Relaxed structures from a DFT study of the reaction SiH3* → SiH2* + H* (decomposition of an adsorbed fragment; the group's H moves to a surface Si atom that is two bonds from its site) at two neighbouring atoms of a step's edge (Si-SiH3 and bare Si) on otherwise H-covered 4H-SiC(000-1) with bilayer steps

They can include metastable forms and reference structures, such as a clean host or a free molecule. Learned potentials proposed many of the starting structures, and made any amorphous part.

A slab (C80H73Si81, net moment 1 μB), relaxed in r2SCAN+rVV10 with the first 96 atoms held:
234
Lattice="12.2996 0 0 0 21.3035 0 0 0 22.5" pbc="T T F"
H 0 0 6
H 3.075 0 6
H 6.15 0 6
H 9.225 0 6
H 1.537 2.663 6
H 4.612 2.663 6
H 7.687 2.663 6
H 10.762 2.663 6
H 0 5.326 6
H 3.075 5.326 6
H 6.15 5.326 6
H 9.225 5.326 6
H 1.537 7.989 6
H 4.612 7.989 6
H 7.687 7.989 6
H 10.762 7.989 6
H 0 10.652 6
H 3.075 10.652 6
H 6.15 10.652 6
H 9.225 10.652 6
H 1.537 13.315 6
H 4.612 13.315 6
H 7.687 13.315 6
H 10.762 13.315 6
H 0 15.978 6
H 3.075 15.978 6
H 6.15 15.978 6
H 9.225 15.978 6
H 1.537 18.641 6
H 4.612 18.641 6
H 7.687 18.641 6
H 10.762 18.641 6
Si 0 0 7.49
Si 3.075 0 7.49
Si 6.15 0 7.49
Si 9.225 0 7.49
Si 1.537 2.663 7.49
Si 4.612 2.663 7.49
Si 7.687 2.663 7.49
Si 10.762 2.663 7.49
Si 0 5.326 7.49
Si 3.075 5.326 7.49
Si 6.15 5.326 7.49
Si 9.225 5.326 7.49
Si 1.537 7.989 7.49
Si 4.612 7.989 7.49
Si 7.687 7.989 7.49
Si 10.762 7.989 7.49
Si 0 10.652 7.49
Si 3.075 10.652 7.49
Si 6.15 10.652 7.49
Si 9.225 10.652 7.49
Si 1.537 13.315 7.49
Si 4.612 13.315 7.49
Si 7.687 13.315 7.49
Si 10.762 13.315 7.49
Si 0 15.978 7.49
Si 3.075 15.978 7.49
Si 6.15 15.978 7.49
Si 9.225 15.978 7.49
Si 1.537 18.641 7.49
Si 4.612 18.641 7.49
Si 7.687 18.641 7.49
Si 10.762 18.641 7.49
C 0 1.775 8.117
C 3.075 1.775 8.117
C 6.15 1.775 8.117
C 9.225 1.775 8.117
C 1.537 4.438 8.117
C 4.612 4.438 8.117
C 7.687 4.438 8.117
C 10.762 4.438 8.117
C 0 7.101 8.117
C 3.075 7.101 8.117
C 6.15 7.101 8.117
C 9.225 7.101 8.117
C 1.537 9.764 8.117
C 4.612 9.764 8.117
C 7.687 9.764 8.117
C 10.762 9.764 8.117
C 0 12.427 8.117
C 3.075 12.427 8.117
C 6.15 12.427 8.117
C 9.225 12.427 8.117
C 1.537 15.09 8.117
C 4.612 15.09 8.117
C 7.687 15.09 8.117
C 10.762 15.09 8.117
C 0 17.753 8.117
C 3.075 17.753 8.117
C 6.15 17.753 8.117
C 9.225 17.753 8.117
C 1.537 20.416 8.117
C 4.612 20.416 8.117
C 7.687 20.416 8.117
C 10.762 20.416 8.117
Si 0 1.78 10.002
Si 3.075 1.779 10.002
Si 6.15 1.78 10.003
Si 9.225 1.779 10.002
Si 1.538 4.442 10
Si 4.611 4.439 9.997
Si 7.688 4.439 9.997
Si 10.762 4.441 9.999
Si 0.001 7.104 10.001
Si 3.073 7.106 9.998
Si 6.151 7.099 10
Si 9.227 7.104 9.996
Si 1.534 9.764 9.998
Si 4.615 9.76 10.004
Si 7.687 9.758 10.005
Si 10.762 9.762 9.999
Si -0.001 12.423 9.999
Si 3.075 12.421 9.999
Si 6.15 12.423 9.998
Si 9.224 12.422 9.998
Si 1.537 15.089 10.008
Si 4.612 15.089 10.008
Si 7.687 15.089 10.008
Si 10.762 15.089 10.008
Si 0 17.747 10.014
Si 3.075 17.747 10.014
Si 6.15 17.747 10.014
Si 9.225 17.747 10.014
Si 1.537 20.422 9.986
Si 4.612 20.423 9.986
Si 7.687 20.423 9.986
Si 10.762 20.423 9.986
C 1.537 0.889 10.591
C 4.612 0.889 10.591
C 7.687 0.889 10.591
C 10.762 0.889 10.591
C 0 3.555 10.592
C 3.075 3.554 10.592
C 6.15 3.556 10.591
C 9.225 3.555 10.591
C 1.539 6.218 10.584
C 4.609 6.215 10.577
C 7.692 6.215 10.573
C 10.763 6.216 10.583
C 0 8.875 10.632
C 3.073 8.882 10.622
C 9.226 8.874 10.631
C 1.536 11.534 10.631
C 4.614 11.533 10.631
C 7.686 11.532 10.63
C 10.762 11.534 10.63
C 0 14.195 10.629
C 3.075 14.194 10.628
C 6.15 14.195 10.628
C 9.224 14.195 10.628
C 0 19.537 10.567
C 3.075 19.537 10.567
C 6.15 19.537 10.567
C 9.225 19.537 10.567
C 6.149 8.861 10.652
C 1.537 16.867 10.663
C 4.612 16.867 10.664
C 7.687 16.867 10.663
C 10.762 16.867 10.663
H 1.537 0.883 11.692
H 4.612 0.884 11.692
H 7.687 0.884 11.692
H 10.762 0.883 11.692
H 0 3.559 11.693
H 3.077 3.559 11.693
H 6.151 3.561 11.693
H 9.223 3.559 11.693
H 1.547 6.211 11.685
H 4.58 6.198 11.676
H 7.711 6.193 11.67
H 10.76 6.201 11.682
H 0 19.584 11.661
H 3.075 19.584 11.661
H 6.15 19.584 11.661
H 9.225 19.584 11.661
Si 3.069 8.878 12.502
Si 6.152 8.854 12.546
Si 9.227 8.875 12.511
Si 12.295 8.867 12.513
Si 1.537 11.519 12.52
Si 4.611 11.522 12.519
Si 7.687 11.522 12.519
Si 10.761 11.52 12.521
Si -0.001 14.176 12.517
Si 3.074 14.176 12.516
Si 6.149 14.176 12.517
Si 9.225 14.177 12.516
Si 1.537 16.845 12.564
Si 4.612 16.844 12.564
Si 7.687 16.845 12.564
Si 10.762 16.846 12.564
H 9.223 7.473 13.038
H 12.288 7.466 13.038
C 1.528 9.735 13.127
C 4.608 9.744 13.131
C 7.695 9.746 13.124
C 10.762 9.74 13.121
C -0.001 12.401 13.118
C 3.073 12.4 13.118
C 6.15 12.401 13.117
C 9.225 12.402 13.116
C 1.537 15.052 13.115
C 4.611 15.051 13.115
C 7.687 15.052 13.115
C 10.762 15.053 13.115
C 0 17.603 13.313
C 3.075 17.602 13.313
C 6.149 17.602 13.313
C 9.224 17.603 13.313
H 0.001 18.693 13.303
H 3.075 18.692 13.303
H 6.148 18.692 13.304
H 9.224 18.693 13.303
H 7.116 5.835 13.693
H 4.763 6.213 13.91
Si 6.087 6.894 13.881
H 1.531 9.737 14.225
H 10.76 9.74 14.22
H 4.592 9.755 14.23
H 7.709 9.752 14.223
H -0.001 12.409 14.218
H 3.075 12.41 14.218
H 6.15 12.408 14.218
H 9.223 12.409 14.217
H 1.537 15.04 14.216
H 4.612 15.04 14.216
H 7.687 15.04 14.215
H 10.761 15.041 14.215
H 0 17.3 14.369
H 3.075 17.3 14.369
H 6.149 17.299 14.369
H 9.224 17.3 14.369
H 6.3 7.454 15.251
